Relaxed point defects in Mg3HgS4 (P-43m)

Each is one defect in a periodic cell, named by the atoms that it adds and removes. Nearby atoms may have rearranged, and its site needn't be the most stable one. Unless it was free, the lattice is the bulk crystal's, which may come from another functional.

Sb in place of one S atom (Hg6Mg18S23Sb, charge -1), loosely relaxed in r2SCAN:
48
Lattice="-5.7237 -5.7237 5.7237 -5.7237 5.7237 5.7237 -5.7237 0 -11.4475" pbc="T T T"
S -7.29 1.493 -7.184
Mg -8.455 -2.679 -5.892
Hg -5.657 0.082 -5.834
Hg -11.435 -0.063 -5.717
Mg -8.65 2.875 -5.719
Hg -11.329 -5.612 -5.622
S -7.118 -1.379 -4.279
S -9.975 1.457 -4.254
Sb -9.846 -4.111 -4.126
Mg -5.773 -2.861 -2.876
Mg -8.595 -0.019 -2.88
Mg -2.85 -0.04 -2.885
Mg -5.677 2.78 -2.867
Mg -11.447 2.874 -2.936
Mg -11.608 -2.681 -2.729
S -12.889 1.491 -1.551
S -4.247 -1.512 -1.511
S -7.2 1.452 -1.489
S -7.137 -4.268 -1.409
S -9.987 -1.384 -1.398
S -9.963 4.129 -1.437
Mg -8.588 -2.854 -0.034
Hg -5.707 -0.047 -0.02
Mg -8.588 2.774 0.028
Hg -11.529 0.072 0.068
S -4.252 1.489 1.417
S -9.911 -4.261 1.452
S -12.873 -1.587 1.484
S -7.223 -1.473 1.466
S -9.981 1.472 1.541
S -7.209 4.183 1.471
Mg -2.833 0.032 2.756
Mg -5.77 -2.86 2.872
Mg -8.6 -0.028 2.875
Mg -5.729 2.808 2.852
Mg -14.17 -0.171 3.002
S -4.254 -1.398 4.125
S -7.254 -4.261 4.184
S -9.976 -1.512 4.237
S -7.219 1.446 4.235
S -4.277 4.183 4.194
Mg -8.558 -2.879 5.69
Mg -8.601 2.83 5.704
Hg -11.398 -0.038 5.787
S -7.315 -1.399 7.196
S -9.991 1.513 7.226
S -7.248 4.195 7.159
Mg -8.67 0.033 8.631

Sb in place of one S atom (Hg6Mg18S23Sb, charge +1), loosely relaxed in r2SCAN:
48
Lattice="-5.7237 -5.7237 5.7237 -5.7237 5.7237 5.7237 -5.7237 0 -11.4475" pbc="T T T"
S -7.24 -1.449 -9.903
S -7.4 1.393 -7.132
S -10.13 4.421 -6.975
Mg -8.368 -2.514 -6.03
Hg -5.553 0.136 -5.845
Mg -8.733 2.885 -5.714
Hg -11.577 -5.252 -5.267
S -6.965 -1.419 -4.367
S -9.994 1.411 -4.237
Sb -9.463 -4.017 -3.994
Mg -8.54 -0.135 -3.054
Mg -12.027 -2.908 -2.94
Mg -2.811 -0.022 -2.866
Mg -5.687 2.705 -2.889
Mg -11.394 2.887 -2.921
S -9.84 -2.17 -2.181
S -7.26 1.356 -1.563
S -12.893 1.487 -1.573
S -4.205 -1.423 -1.45
S -9.925 4.126 -1.424
Mg -8.498 -2.988 -0.154
Hg -5.719 0.022 0.029
Mg -8.521 2.747 0.007
Hg -11.815 0.324 0.315
S -9.847 -4.232 1.427
S -12.87 -1.62 1.446
S -7.291 -1.489 1.37
S -9.936 1.434 1.489
S -4.329 1.569 1.514
S -7.198 4.201 1.474
Mg -5.849 -2.844 2.829
Mg -3.017 -0.003 2.808
Mg -8.597 -0.072 2.873
Mg -11.335 2.909 2.871
Mg -5.749 2.948 2.995
Mg -13.973 -0.299 3.19
S -10.051 -1.52 4.183
S -4.397 -1.422 4.186
S -7.281 1.486 4.237
S -7.258 -4.219 4.269
S -12.655 1.41 4.296
Mg -8.711 -2.861 5.665
Hg -5.823 0.033 5.74
Mg -8.583 2.896 5.747
Hg -11.277 -0.066 5.895
S -7.462 -1.373 7.149
S -9.967 1.568 7.274
Mg -8.757 0.022 8.693

Sb in place of one S atom (Hg6Mg18S23Sb, charge +3), loosely relaxed in r2SCAN:
48
Lattice="-5.7237 -5.7237 5.7237 -5.7237 5.7237 5.7237 -5.7237 0 -11.4475" pbc="T T T"
S -7.358 1.48 -7.211
Mg -8.379 -2.55 -6.067
Hg -5.946 0.121 -5.671
Mg -8.625 2.92 -5.709
S -10.018 1.553 -4.308
S -12.89 -1.524 -4.23
S -7.342 -1.449 -4.217
Sb -9.477 -4.829 -3.202
Mg -5.464 2.596 -3.028
Mg -11.415 2.977 -2.993
Mg -5.833 -2.818 -2.885
Mg -2.892 -0.07 -2.851
Mg -14.182 0.065 -2.877
Mg -8.654 0.169 -2.877
Mg -11.507 -2.778 -2.601
S -7.463 -4.329 -1.701
S -9.92 4.563 -1.698
S -4.382 -1.443 -1.484
S -9.951 -1.314 -1.474
S -12.812 1.581 -1.532
S -7.257 1.754 -1.541
Mg -8.648 -2.811 -0.088
Hg -5.836 0.09 -0.005
Hg -11.488 0.058 0.05
Mg -8.693 2.827 0.099
S -9.82 -4.43 1.299
S -12.654 -1.72 1.384
S -7.295 -1.443 1.416
S -4.308 1.551 1.388
S -7.227 4.225 1.44
S -1.535 -1.386 1.45
S -10.057 1.546 1.531
Mg -5.81 -2.803 2.802
Mg -8.619 0.052 2.841
Mg -2.995 0.076 2.782
Mg -5.728 2.824 2.86
Mg -13.09 -1.087 3.653
S -7.271 -4.204 4.177
S -10.08 -1.458 4.174
S -4.35 -1.419 4.173
S -7.254 1.522 4.238
Hg -5.988 5.462 5.36
Mg -8.596 -2.82 5.705
Hg -5.801 0.041 5.746
Mg -8.641 2.927 5.666
Hg -11.113 -0.189 6.104
S -9.918 1.566 7.256
S -9.919 -1.425 9.885

Sb in place of one S atom (Hg6Mg18S23Sb, atomic moments summing to 0.5 μB), loosely relaxed in r2SCAN:
48
Lattice="-5.7237 -5.7237 5.7237 -5.7237 5.7237 5.7237 -5.7237 0 -11.4475" pbc="T T T"
Hg -5.75 -0.03 -11.291
S -7.222 1.479 -7.266
Mg -8.351 -2.549 -5.909
Hg -5.615 0.104 -5.823
Mg -8.621 2.831 -5.769
S -7.091 -1.356 -4.254
S -9.963 1.458 -4.266
Sb -9.87 -4.201 -4.201
Mg -5.741 -2.863 -2.871
Mg -8.579 0.011 -2.872
Mg -2.831 -0.043 -2.861
Mg -11.449 2.832 -2.917
Mg -5.657 2.76 -2.866
Mg -11.658 -2.588 -2.809
S -7.163 -4.276 -1.466
S -4.25 -1.501 -1.504
S -9.967 -1.44 -1.469
S -12.923 1.482 -1.49
S -7.202 1.471 -1.481
S -9.958 4.168 -1.493
Mg -8.57 -2.866 -0.037
Hg -11.456 0.032 0.041
Hg -5.718 -0.037 -0.014
Mg -8.59 2.813 0.012
S -12.822 -1.645 1.413
S -4.258 1.491 1.432
S -9.88 -4.269 1.461
S -7.222 -1.484 1.463
S -9.977 1.478 1.505
S -7.213 4.199 1.465
Mg -2.873 0.015 2.766
Mg -5.732 2.834 2.843
Mg -5.783 -2.868 2.878
Mg -14.055 -0.256 2.946
Mg -8.601 -0.028 2.85
S -7.231 -4.274 4.237
S -9.984 -1.5 4.218
S -4.272 -1.418 4.178
S -7.234 1.466 4.205
S -4.29 4.204 4.231
Mg -8.593 -2.871 5.684
Hg -5.747 0.01 5.706
Mg -8.639 2.803 5.686
Hg -11.422 -0.041 5.76
S -7.358 -1.348 7.16
S -10.029 1.509 7.215
S -7.302 4.129 7.202
Mg -8.708 0.054 8.633

Sb in place of one S atom (Hg6Mg18S23Sb, charge +2, atomic moments summing to 0.5 μB), loosely relaxed in r2SCAN:
48
Lattice="-5.7237 -5.7237 5.7237 -5.7237 5.7237 5.7237 -5.7237 0 -11.4475" pbc="T T T"
S -7.225 -1.422 -9.885
S -7.417 1.353 -7.129
S -10.134 4.432 -6.973
Mg -8.197 -2.407 -6.195
Hg -5.562 0.154 -5.822
Mg -8.75 2.874 -5.734
Hg -11.508 -5.241 -5.238
S -6.995 -1.456 -4.345
S -9.988 1.4 -4.246
Sb -9.392 -3.961 -3.935
Mg -8.539 -0.11 -3.041
Mg -11.374 2.885 -2.954
Mg -12.096 -2.896 -2.919
Mg -5.679 2.679 -2.892
Mg -2.786 -0.028 -2.824
S -9.88 -2.19 -2.183
S -7.274 1.374 -1.557
S -12.867 1.464 -1.589
S -9.927 4.184 -1.466
S -4.214 -1.408 -1.43
Mg -8.498 -2.991 -0.108
Hg -5.736 0.035 0.046
Mg -8.545 2.768 0.003
Hg -11.774 0.332 0.316
S -9.84 -4.264 1.447
S -12.839 -1.639 1.395
S -7.293 -1.492 1.388
S -9.928 1.447 1.495
S -4.346 1.581 1.52
S -7.211 4.218 1.459
Mg -5.854 -2.852 2.847
Mg -3.063 -0.011 2.797
Mg -8.596 -0.069 2.884
Mg -11.302 2.912 2.891
Mg -5.763 2.966 2.99
Mg -13.777 -0.454 3.268
S -10.08 -1.511 4.173
S -4.395 -1.456 4.236
S -7.285 1.5 4.235
S -7.234 -4.224 4.315
S -12.693 1.424 4.269
Mg -8.731 -2.859 5.659
Hg -5.849 0.058 5.74
Mg -8.567 2.921 5.749
Hg -11.265 -0.064 5.913
S -7.478 -1.367 7.138
S -9.973 1.592 7.26
Mg -8.778 0.028 8.674
